Relaxed structures from a DFT study of interstitial B at the (011) twin boundary in C54 TiSi2

They can include metastable forms and reference structures, such as a clean host or a free molecule. Learned potentials proposed many of the starting structures, and made any amorphous part.

A slab (128 Si and 64 Ti atoms), relaxed in r2SCAN with the first 40 atoms held:
192
Lattice="9.5577 5.9227 0 -9.5577 5.9227 0 0 0 36.36" pbc="T T F"
Si 0.636 0.672 14.702
Si -5.349 3.63 14.705
Si -0.57 3.63 14.705
Si 4.209 3.63 14.705
Si -4.143 6.595 14.702
Si 0.636 6.595 14.702
Si 5.415 6.595 14.702
Si -0.57 9.553 14.705
Si -2.964 2.669 15.547
Si 1.815 2.669 15.547
Si -6.527 5.633 15.548
Si -1.748 5.633 15.548
Si 3.031 5.633 15.548
Si 7.81 5.633 15.548
Si -2.964 8.592 15.547
Si 1.815 8.592 15.547
Ti -0.604 1.732 16.701
Ti -4.108 4.691 16.7
Ti 0.671 4.692 16.7
Ti 5.45 4.691 16.7
Ti -5.383 7.656 16.701
Ti -0.604 7.655 16.701
Ti 4.175 7.655 16.701
Ti 0.671 10.614 16.7
Si -2.963 2.673 17.856
Si 1.816 2.673 17.856
Si -6.526 5.635 17.856
Si -1.747 5.635 17.856
Si 3.032 5.635 17.856
Si 7.811 5.635 17.856
Si -2.963 8.596 17.856
Si 1.816 8.596 17.856
Si 0.637 0.671 18.694
Si -5.348 3.632 18.695
Si -0.569 3.632 18.695
Si 4.21 3.632 18.695
Si -4.142 6.594 18.694
Si 0.637 6.594 18.694
Si 5.416 6.594 18.694
Si -0.569 9.555 18.695
Si 4.588 3.043 6.528
Si -5.039 3.133 6.475
Si -0.37 3.148 6.488
Si -0.709 9.751 6.595
Si 0.606 7.776 6.668
Si -0.574 5.438 6.831
Si -5.464 5.385 6.859
Si 4.119 5.313 6.951
Ti -2.939 4.325 7.702
Ti 1.787 4.311 7.744
Ti 2.948 7.363 7.744
Ti 1.818 10.166 7.707
Ti -1.588 1.269 7.833
Ti 6.537 4.285 7.82
Ti -6.589 7.337 7.799
Ti -1.747 7.419 7.787
Si -4.123 6.347 8.71
Si 0.644 6.378 8.726
Si 5.464 6.374 8.705
Si -5.326 3.394 8.796
Si -0.567 3.39 8.823
Si 4.174 3.395 8.83
Si -8.841 6.327 8.776
Si -0.58 9.37 8.894
Si -2.945 2.445 9.651
Si 1.802 2.43 9.739
Si -6.506 5.359 9.704
Si -1.741 5.378 9.707
Si 3.032 5.384 9.71
Si 7.796 5.358 9.788
Si -2.998 8.355 9.755
Si 1.833 8.357 9.77
Ti -0.568 1.488 10.702
Ti -4.13 4.465 10.706
Ti 0.64 4.47 10.73
Ti 5.408 4.486 10.724
Ti -5.34 7.394 10.709
Ti -0.569 7.418 10.711
Ti 4.225 7.407 10.697
Ti 0.66 10.388 10.757
Si -1.766 3.532 11.668
Si 3.026 3.528 11.683
Si -7.713 6.502 11.668
Si -2.952 6.499 11.67
Si 1.83 6.496 11.683
Si 6.599 6.512 11.683
Si -1.766 9.446 11.695
Si 3.037 9.449 11.689
Si 0.622 2.513 12.722
Si -5.327 5.477 12.72
Si -0.557 5.474 12.725
Si 4.219 5.482 12.725
Si -4.156 8.439 12.72
Si 0.626 8.437 12.723
Si 5.397 8.448 12.716
Si -0.562 11.406 12.724
Ti -1.75 1.595 13.669
Ti 1.813 4.549 13.671
Ti -2.964 4.554 13.672
Ti 6.59 4.555 13.677
Ti -6.524 7.518 13.67
Ti -1.748 7.509 13.673
Ti 3.033 7.517 13.676
Ti 1.814 10.476 13.669
Ti -1.744 1.595 19.729
Ti -2.966 4.557 19.727
Ti 1.812 4.556 19.727
Ti 6.591 4.557 19.727
Ti -6.523 7.518 19.729
Ti -1.745 7.518 19.73
Ti 3.035 7.518 19.73
Ti 1.812 10.479 19.727
Si 0.624 2.529 20.684
Si -5.334 5.487 20.682
Si -0.555 5.488 20.681
Si 4.224 5.488 20.681
Si -4.155 8.451 20.683
Si 0.624 8.452 20.683
Si 5.403 8.452 20.683
Si -0.555 11.411 20.682
Si -1.756 3.54 21.724
Si 3.023 3.54 21.724
Si -7.737 6.497 21.721
Si -2.958 6.497 21.721
Si 1.821 6.497 21.721
Si 6.6 6.497 21.721
Si -1.756 9.463 21.725
Si 3.023 9.463 21.724
Ti -0.562 1.498 22.679
Ti -4.153 4.46 22.681
Ti 0.626 4.46 22.681
Ti 5.405 4.46 22.681
Ti -5.341 7.42 22.678
Ti -0.562 7.42 22.678
Ti 4.217 7.421 22.678
Ti 0.626 10.383 22.681
Si -2.954 2.422 23.634
Si 1.825 2.422 23.634
Si -6.538 5.382 23.639
Si -1.76 5.382 23.639
Si 3.019 5.382 23.639
Si 7.798 5.382 23.639
Si -2.954 8.345 23.634
Si 1.825 8.345 23.635
Si 0.633 0.456 24.667
Si -5.336 3.437 24.684
Si -0.557 3.437 24.684
Si 4.222 3.437 24.684
Si -4.146 6.379 24.667
Si 0.634 6.379 24.667
Si 5.412 6.379 24.667
Si -0.557 9.36 24.684
Ti -1.743 1.409 25.63
Ti -6.522 7.332 25.631
Ti -1.743 7.332 25.631
Ti 3.036 7.332 25.631
Ti -2.955 4.339 25.654
Ti 1.823 4.339 25.654
Ti 6.602 4.339 25.654
Ti 1.824 10.262 25.655
Si 0.664 2.294 26.633
Si -5.355 5.305 26.632
Si -0.576 5.305 26.632
Si 4.202 5.304 26.632
Si -4.114 8.217 26.633
Si 0.665 8.217 26.633
Si 5.443 8.217 26.633
Si -0.576 11.227 26.633
Si -7.723 6.259 27.54
Si -2.944 6.259 27.54
Si 1.835 6.258 27.54
Si 6.613 6.259 27.54
Si -1.722 3.275 27.624
Si 3.057 3.275 27.624
Si -1.721 9.198 27.624
Si 3.058 9.198 27.624
Ti -0.564 1.225 28.611
Ti -4.158 4.274 28.557
Ti 0.62 4.274 28.557
Ti 5.399 4.274 28.557
Ti -5.343 7.148 28.611
Ti -0.564 7.148 28.611
Ti 4.215 7.148 28.611
Ti 0.621 10.197 28.557
Si -3.041 2.277 29.452
Si 1.737 2.278 29.452
Si -3.042 8.2 29.452
Si 1.738 8.2 29.452
Si -7.385 5.939 29.86
Si -2.605 5.939 29.86
Si 2.174 5.938 29.86
Si 6.952 5.939 29.86

A slab (1 B, 128 Si and 64 Ti atoms), relaxed in r2SCAN with the first 40 atoms held:
193
Lattice="9.5577 5.9227 0 -9.5577 5.9227 0 0 0 36.36" pbc="T T F"
Si 0.636 0.672 14.702
Si -5.349 3.63 14.705
Si -0.57 3.63 14.705
Si 4.209 3.63 14.705
Si -4.143 6.595 14.702
Si 0.636 6.595 14.702
Si 5.415 6.595 14.702
Si -0.57 9.553 14.705
Si -2.964 2.669 15.547
Si 1.815 2.669 15.547
Si -6.527 5.633 15.548
Si -1.748 5.633 15.548
Si 3.031 5.633 15.548
Si 7.81 5.633 15.548
Si -2.964 8.592 15.547
Si 1.815 8.592 15.547
Ti -0.604 1.732 16.701
Ti -4.108 4.691 16.7
Ti 0.671 4.692 16.7
Ti 5.45 4.691 16.7
Ti -5.383 7.656 16.701
Ti -0.604 7.655 16.701
Ti 4.175 7.655 16.701
Ti 0.671 10.614 16.7
Si -2.963 2.673 17.856
Si 1.816 2.673 17.856
Si -6.526 5.635 17.856
Si -1.747 5.635 17.856
Si 3.032 5.635 17.856
Si 7.811 5.635 17.856
Si -2.963 8.596 17.856
Si 1.816 8.596 17.856
Si 0.637 0.671 18.694
Si -5.348 3.632 18.695
Si -0.569 3.632 18.695
Si 4.21 3.632 18.695
Si -4.142 6.594 18.694
Si 0.637 6.594 18.694
Si 5.416 6.594 18.694
Si -0.569 9.555 18.695
Si -0.214 3.077 6.499
Si 4.565 3.078 6.499
Si -0.214 9 6.499
Si 4.565 9 6.499
Si -5.43 5.34 6.906
Si -0.651 5.34 6.906
Si 4.127 5.34 6.907
Si -0.651 11.262 6.906
Ti -2.951 4.286 7.747
Ti 1.828 4.286 7.747
Ti 6.607 4.286 7.747
Ti 1.828 10.208 7.747
Ti -1.768 1.413 7.802
Ti -6.547 7.336 7.801
Ti -1.768 7.335 7.802
Ti 3.011 7.336 7.802
Si -8.89 6.335 8.734
Si -4.111 6.335 8.734
Si 0.668 6.335 8.735
Si 5.447 6.335 8.734
Si -5.333 3.396 8.818
Si -0.554 3.396 8.818
Si 4.225 3.396 8.818
Si -0.554 9.319 8.818
Si -2.967 2.441 9.728
Si 1.812 2.441 9.728
Si -6.502 5.354 9.726
Si -1.723 5.354 9.726
Si 3.056 5.354 9.726
Si 7.834 5.354 9.726
Si -2.967 8.363 9.728
Si 1.812 8.363 9.728
Ti -0.564 1.477 10.704
Ti -4.131 4.471 10.728
Ti 0.648 4.471 10.729
Ti 5.426 4.471 10.728
Ti -5.343 7.4 10.704
Ti -0.564 7.4 10.704
Ti 4.215 7.4 10.704
Ti 0.647 10.394 10.729
Si -1.753 3.527 11.686
Si 3.026 3.527 11.686
Si -7.726 6.507 11.669
Si -2.948 6.507 11.669
Si 1.831 6.507 11.669
Si 6.61 6.507 11.669
Si -1.753 9.45 11.686
Si 3.026 9.45 11.686
Si 0.622 2.517 12.719
Si -5.333 5.48 12.724
Si -0.554 5.48 12.724
Si 4.225 5.481 12.723
Si -4.157 8.44 12.719
Si 0.621 8.44 12.719
Si 5.4 8.44 12.719
Si -0.554 11.403 12.723
Ti -1.749 1.593 13.671
Ti -2.965 4.553 13.673
Ti 1.814 4.553 13.673
Ti 6.593 4.554 13.673
Ti -6.528 7.516 13.671
Ti -1.749 7.515 13.671
Ti 3.03 7.516 13.671
Ti 1.814 10.476 13.672
Ti -1.742 1.598 19.734
Ti -2.966 4.553 19.729
Ti 1.808 4.559 19.722
Ti 6.596 4.562 19.731
Ti -6.526 7.516 19.732
Ti -1.744 7.516 19.727
Ti 3.032 7.52 19.733
Ti 1.812 10.476 19.729
Si 0.619 2.523 20.689
Si -5.339 5.473 20.672
Si -0.557 5.483 20.686
Si 4.256 5.529 20.679
Si 0.623 8.445 20.68
Si -4.151 8.456 20.669
Si 5.399 8.452 20.689
Si -0.557 11.413 20.689
Si 3.103 3.586 21.647
Si -1.763 3.534 21.745
Si -7.739 6.474 21.724
Si -2.985 6.5 21.684
Si 1.821 6.49 21.727
Si 6.611 6.507 21.732
Si -1.756 9.458 21.726
Si 3.02 9.457 21.732
Ti -0.536 1.514 22.742
Ti -4.165 4.46 22.687
Ti 0.618 4.46 22.685
Ti 5.407 4.466 22.687
Ti -5.336 7.405 22.665
Ti -0.562 7.418 22.68
Ti 4.22 7.412 22.691
Ti 0.621 10.367 22.685
Si 2.019 2.433 23.426
Si -2.968 2.416 23.645
Si 7.776 5.359 23.637
Si -1.861 5.465 23.611
Si -2.963 8.333 23.634
Si 1.824 8.323 23.639
Si -6.547 5.358 23.656
Si 3.014 5.363 23.655
Si -5.339 3.425 24.7
Si 4.223 3.429 24.694
Si -0.768 3.659 24.703
Si -9.033 6.118 24.697
Si -4.186 6.391 24.695
Si 0.62 6.369 24.685
Si 5.414 6.372 24.687
Si -0.565 9.327 24.692
B 0.619 2.216 24.855
Ti -1.69 1.413 25.635
Ti 1.778 4.272 25.643
Ti -6.598 7.34 25.639
Ti 3.026 7.319 25.644
Ti -2.983 4.35 25.684
Ti 6.589 4.318 25.667
Ti -1.768 7.322 25.65
Ti 1.829 10.209 25.692
Si 4.187 5.287 26.629
Si 5.445 8.203 26.64
Si -5.382 5.299 26.651
Si -0.596 5.295 26.67
Si -4.148 8.206 26.653
Si 0.651 8.186 26.657
Si -0.606 11.187 26.713
Si 0.74 2.282 26.907
Si 6.614 6.249 27.542
Si -7.712 6.173 27.574
Si 1.826 6.227 27.554
Si -2.972 6.263 27.567
Si -1.728 3.258 27.669
Si 3.046 3.28 27.668
Si -1.758 9.171 27.652
Si 3.054 9.168 27.668
Ti -4.165 4.257 28.568
Ti 0.603 4.263 28.596
Ti 5.371 4.271 28.569
Ti -5.358 7.136 28.64
Ti -0.592 7.138 28.624
Ti 4.227 7.118 28.617
Ti 0.619 10.122 28.606
Ti -0.587 1.172 28.677
Si -3.043 2.278 29.494
Si 1.724 2.284 29.529
Si 1.757 8.125 29.485
Si -3.073 8.211 29.5
Si 2.272 5.848 29.851
Si -7.422 5.934 29.894
Si -2.644 5.947 29.882
Si 6.913 5.928 29.87

A slab (128 Si and 64 Ti atoms), relaxed in r2SCAN with the first 40 atoms held:
192
Lattice="9.5577 5.9227 0 -9.5577 5.9227 0 0 0 36.36" pbc="T T F"
Si 0.636 0.672 14.702
Si -5.349 3.63 14.705
Si -0.57 3.63 14.705
Si 4.209 3.63 14.705
Si -4.143 6.595 14.702
Si 0.636 6.595 14.702
Si 5.415 6.595 14.702
Si -0.57 9.553 14.705
Si -2.964 2.669 15.547
Si 1.815 2.669 15.547
Si -6.527 5.633 15.548
Si -1.748 5.633 15.548
Si 3.031 5.633 15.548
Si 7.81 5.633 15.548
Si -2.964 8.592 15.547
Si 1.815 8.592 15.547
Ti -0.604 1.732 16.701
Ti -4.108 4.691 16.7
Ti 0.671 4.692 16.7
Ti 5.45 4.691 16.7
Ti -5.383 7.656 16.701
Ti -0.604 7.655 16.701
Ti 4.175 7.655 16.701
Ti 0.671 10.614 16.7
Si -2.963 2.673 17.856
Si 1.816 2.673 17.856
Si -6.526 5.635 17.856
Si -1.747 5.635 17.856
Si 3.032 5.635 17.856
Si 7.811 5.635 17.856
Si -2.963 8.596 17.856
Si 1.816 8.596 17.856
Si 0.637 0.671 18.694
Si -5.348 3.632 18.695
Si -0.569 3.632 18.695
Si 4.21 3.632 18.695
Si -4.142 6.594 18.694
Si 0.637 6.594 18.694
Si 5.416 6.594 18.694
Si -0.569 9.555 18.695
Si -0.214 3.077 6.499
Si 4.564 3.078 6.498
Si -0.215 9.001 6.498
Si 4.565 9 6.498
Si -5.43 5.34 6.906
Si -0.651 5.34 6.906
Si 4.128 5.34 6.905
Si -0.651 11.263 6.906
Ti -2.951 4.286 7.747
Ti 1.829 4.286 7.747
Ti 6.607 4.286 7.746
Ti 1.828 10.209 7.746
Ti -1.768 1.413 7.801
Ti -6.547 7.336 7.801
Ti -1.767 7.336 7.801
Ti 3.011 7.336 7.801
Si -8.89 6.335 8.734
Si -4.111 6.335 8.734
Si 0.668 6.335 8.734
Si 5.447 6.335 8.734
Si -5.333 3.397 8.818
Si -0.554 3.397 8.818
Si 4.225 3.397 8.818
Si -0.554 9.319 8.818
Si -2.967 2.441 9.727
Si 1.812 2.441 9.727
Si -6.502 5.354 9.725
Si -1.723 5.354 9.726
Si 3.056 5.354 9.726
Si 7.835 5.354 9.725
Si -2.967 8.363 9.727
Si 1.812 8.363 9.727
Ti -0.564 1.477 10.704
Ti -4.131 4.471 10.728
Ti 0.648 4.471 10.728
Ti 5.426 4.471 10.728
Ti -5.343 7.4 10.703
Ti -0.564 7.4 10.703
Ti 4.215 7.4 10.703
Ti 0.648 10.393 10.728
Si -1.753 3.527 11.686
Si 3.026 3.527 11.686
Si -7.726 6.507 11.668
Si -2.948 6.507 11.668
Si 1.831 6.507 11.668
Si 6.61 6.507 11.668
Si -1.753 9.45 11.686
Si 3.026 9.45 11.686
Si 0.622 2.517 12.719
Si -5.333 5.48 12.723
Si -0.555 5.48 12.723
Si 4.225 5.481 12.723
Si -4.157 8.44 12.719
Si 0.621 8.44 12.719
Si 5.4 8.44 12.719
Si -0.554 11.403 12.723
Ti -1.749 1.593 13.671
Ti -2.965 4.554 13.672
Ti 1.814 4.553 13.672
Ti 6.593 4.554 13.672
Ti -6.528 7.515 13.671
Ti -1.749 7.516 13.67
Ti 3.03 7.516 13.671
Ti 1.814 10.476 13.672
Ti -1.746 1.596 19.728
Ti -2.967 4.555 19.729
Ti 1.813 4.556 19.728
Ti 6.592 4.557 19.727
Ti -6.524 7.518 19.731
Ti -1.745 7.517 19.727
Ti 3.035 7.517 19.73
Ti 1.814 10.478 19.728
Si 0.622 2.527 20.681
Si -5.334 5.488 20.683
Si -0.556 5.487 20.679
Si 4.225 5.488 20.684
Si 0.623 8.45 20.68
Si 5.402 8.447 20.685
Si -4.154 8.451 20.684
Si -0.554 11.414 20.683
Si -1.757 3.539 21.726
Si 3.022 3.541 21.725
Si -7.736 6.501 21.729
Si -2.959 6.497 21.72
Si 1.823 6.5 21.724
Si 6.604 6.503 21.725
Si -1.753 9.463 21.719
Si 3.023 9.458 21.725
Ti -0.56 1.495 22.682
Ti -4.149 4.453 22.679
Ti 0.627 4.461 22.676
Ti 5.408 4.466 22.686
Ti -5.345 7.417 22.674
Ti -0.566 7.419 22.675
Ti 4.218 7.42 22.689
Ti 0.634 10.378 22.676
Si -2.953 2.421 23.642
Si 1.816 2.418 23.631
Si -6.534 5.372 23.639
Si -1.76 5.38 23.641
Si 3.016 5.389 23.645
Si 7.81 5.38 23.633
Si -2.959 8.343 23.627
Si 1.826 8.341 23.642
Si 0.631 0.441 24.673
Si -5.333 3.426 24.695
Si -0.568 3.427 24.667
Si 4.209 3.411 24.651
Si -4.158 6.372 24.662
Si 0.62 6.383 24.663
Si 5.405 6.391 24.686
Si -0.543 9.354 24.674
Ti -1.748 1.402 25.64
Ti 1.806 4.377 25.649
Ti 6.602 4.354 25.623
Ti -6.548 7.318 25.629
Ti -1.743 7.332 25.612
Ti -2.961 4.361 25.662
Ti 3.028 7.323 25.657
Ti 1.842 10.258 25.655
Si 0.624 2.333 26.613
Si -5.364 5.296 26.618
Si -0.564 5.306 26.632
Si -4.148 8.242 26.579
Si 0.65 8.236 26.607
Si -0.57 11.209 26.64
Si 4.23 5.3 26.673
Si 5.422 8.247 26.692
Si 3.072 3.31 27.461
Si 6.605 6.219 27.529
Si -2.969 6.309 27.481
Si -7.79 6.266 27.588
Si 1.767 6.311 27.642
Si -1.707 9.241 27.565
Si -1.759 3.336 27.658
Si 3.057 9.232 27.742
Ti -0.622 1.314 28.59
Ti 5.491 4.119 28.58
Ti 0.666 4.208 28.625
Ti -5.388 7.227 28.601
Ti -0.6 7.235 28.579
Ti 0.648 10.085 28.555
Ti -4.15 4.396 28.659
Ti 4.23 7.104 28.687
Si -3.052 2.323 29.479
Si -6.788 5.278 29.533
Si 1.909 7.97 29.483
Si -1.669 4.898 29.613
Si 1.732 1.751 29.66
Si 3.147 3.644 29.765
Si 6.887 5.975 29.842
Si -3.05 6.785 29.766
